Relaxed point defects in Y2PtGe (P21/m)

Each is one defect in a periodic cell, named by the atoms that it adds and removes. Nearby atoms may have rearranged, and its site needn't be the most stable one. Unless it was free, the lattice is the bulk crystal's, which may come from another functional.

One interstitial F atom (FGe16Pt16Y32), relaxed in PBEsol with the lattice free:
65
Lattice="-11.5086 0 -0.0199 -8.8303 -8.4758 -7.313 8.8303 -8.4758 7.313" pbc="T T T"
Ge -13.246 -9.529 -5.833
Ge -7.448 -9.529 -5.606
Pt -17.355 -7.411 -5.197
Pt -11.617 -7.421 -5.226
Y -8.789 -11.659 -4.085
Y -14.54 -11.638 -4.109
Y -14.54 -7.421 -4.109
Y -8.789 -7.4 -4.085
Y -11.581 -9.529 -3.251
Y -5.806 -9.529 -3.153
Y -11.572 -5.296 -3.236
Y -5.836 -5.303 -3.231
Pt -8.762 -13.782 -2.108
Pt -3.023 -13.743 -2.136
Pt -8.753 -9.529 -2.122
Pt -2.978 -9.529 -2.096
Pt -8.762 -5.277 -2.108
Pt -3.023 -5.316 -2.136
Ge -12.951 -3.275 -1.59
Ge -12.864 -11.653 -1.536
Ge -7.118 -11.659 -1.504
Ge -12.864 -7.406 -1.536
Ge -7.118 -7.4 -1.504
Ge -7.107 -3.193 -1.514
Y -10.024 -16 -0.643
Y -4.261 -15.888 -0.634
Y -4.26 -11.659 -0.615
Y -10.016 -11.643 -0.636
Y -10.016 -7.416 -0.636
Y -4.26 -7.4 -0.615
Y -4.261 -3.171 -0.634
Y -10.024 -3.059 -0.643
Y -7.287 -13.788 0.605
Y -1.53 -13.778 0.602
Y -7.304 -9.529 0.601
Y -1.538 -9.529 0.615
Y -7.287 -5.271 0.605
Y -1.53 -5.281 0.602
Y -7.278 -1.054 0.616
Y -1.494 -1.054 0.57
Ge -4.431 -13.776 1.506
Ge 1.328 -13.81 1.467
Ge -4.446 -9.529 1.502
Ge 1.299 -9.529 1.517
Ge -4.431 -5.283 1.506
Ge 1.328 -5.249 1.467
Pt -8.565 -11.66 2.074
Pt -2.796 -11.654 2.102
Pt -8.565 -7.399 2.074
Pt -2.796 -7.405 2.102
Pt -8.525 -3.172 2.116
Pt -2.786 -3.162 2.087
Y -5.72 -11.655 3.19
Y 0.052 -11.694 3.189
Y -5.72 -7.404 3.19
Y 0.052 -7.365 3.189
Y -2.751 -9.529 4.055
Y 2.998 -9.53 4.061
Y -2.742 -5.287 4.077
Y 2.994 -5.28 4.082
Pt 0.271 -9.53 5.097
Pt 5.848 -9.53 5.181
Ge -4.121 -7.308 5.723
Ge 1.723 -7.39 5.799
F -2.416 -9.53 6.325
